Relaxed structures: Fm-3m ThO2(110) on Fm-3m CaF2(110)

1 cell of ThO2(110) on 1 of CaF2(110), with [1-10] along [1-10]; the film is strained by −2.9% and −2.9% in the plane and +3.1% along its normal. The learned potential PET-MAD placed the film on the substrate, for up to three pairs of terminations. DFT then relaxed up to 6 Å on each side of the interface, with the rest of the substrate held and the rest of the film rigid, and the same atoms of each slab alone.

The interface (10 Ca, 20 F, 20 O and 10 Th atoms), relaxed in r2SCAN+rVV10:
60
Lattice="3.8374 0 0 0 5.4269 0 0 0 51.2" pbc="T T F"
F 0.003 1.426 6.816
F 0.003 4 6.824
Ca 1.921 2.713 7.004
Ca 0.001 0 8.675
F 1.921 1.349 8.778
F 1.921 4.078 8.78
F 0.001 1.355 10.662
Ca 1.919 2.713 10.698
F 0.001 4.071 10.663
Ca 0 0 12.592
F 1.919 1.357 12.592
F 1.919 4.07 12.592
F 0 1.357 14.51
Ca 1.919 2.713 14.51
F 0 4.07 14.51
Ca 0 0 16.429
F 1.919 1.357 16.429
F 1.919 4.07 16.429
F 0 1.357 18.348
Ca 1.919 2.713 18.348
F 0 4.07 18.348
Ca 0 0.001 20.277
F 1.918 1.356 20.263
F 1.919 4.074 20.262
F 3.837 1.362 22.194
Ca 1.918 2.717 22.154
F 3.837 4.073 22.194
F 1.918 1.368 24.087
F 1.918 4.071 24.087
Ca 3.837 0.006 24.19
O 3.836 1.368 26.139
O 3.836 4.075 26.139
Th 1.918 2.721 26.195
Th 3.837 0.009 28.127
O 1.918 1.388 28.158
O 1.917 4.056 28.157
O 3.836 1.348 30.19
Th 1.918 2.724 30.201
O 3.836 4.099 30.189
Th 3.836 0.011 32.219
O 1.918 1.393 32.221
O 1.917 4.057 32.218
O 3.835 1.343 34.255
Th 1.918 2.725 34.257
O 3.837 4.106 34.258
Th 3.836 0.011 36.293
O 1.918 1.393 36.295
O 1.917 4.057 36.292
O 3.835 1.343 38.329
Th 1.918 2.725 38.33
O 3.837 4.106 38.332
Th 0.001 0.01 40.352
O 1.917 1.387 40.363
O 1.917 4.055 40.362
O 3.836 1.323 42.392
O 0.001 4.117 42.392
Th 1.919 2.72 42.495
Th 0.004 0.004 44.257
O 1.918 1.312 44.345
O 1.918 4.118 44.349

The strained slab of Fm-3m ThO2(110) alone (20 O and 10 Th atoms), relaxed in r2SCAN+rVV10:
30
Lattice="3.8374 0 0 0 5.4269 0 0 0 32" pbc="T T F"
O 3.835 1.418 6.908
O 3.835 4.042 6.908
Th 1.916 2.73 7.001
Th 3.835 0.017 8.815
O 1.916 1.405 8.884
O 1.916 4.056 8.884
O 3.835 1.356 10.915
Th 1.916 2.731 10.939
O 3.834 4.106 10.914
Th 3.835 0.018 12.945
O 1.917 1.4 12.946
O 1.915 4.064 12.943
O 3.834 1.35 14.98
Th 1.916 2.732 14.982
O 3.835 4.113 14.983
Th 3.835 0.018 17.018
O 1.917 1.4 17.02
O 1.915 4.064 17.017
O 3.834 1.35 19.054
Th 1.916 2.732 19.055
O 3.835 4.113 19.057
Th 3.836 0.017 21.077
O 1.915 1.394 21.088
O 1.915 4.062 21.087
O 3.835 1.33 23.117
O 3.836 4.124 23.117
Th 1.917 2.727 23.22
Th 0.003 0.011 24.982
O 1.916 1.318 25.07
O 1.917 4.125 25.074
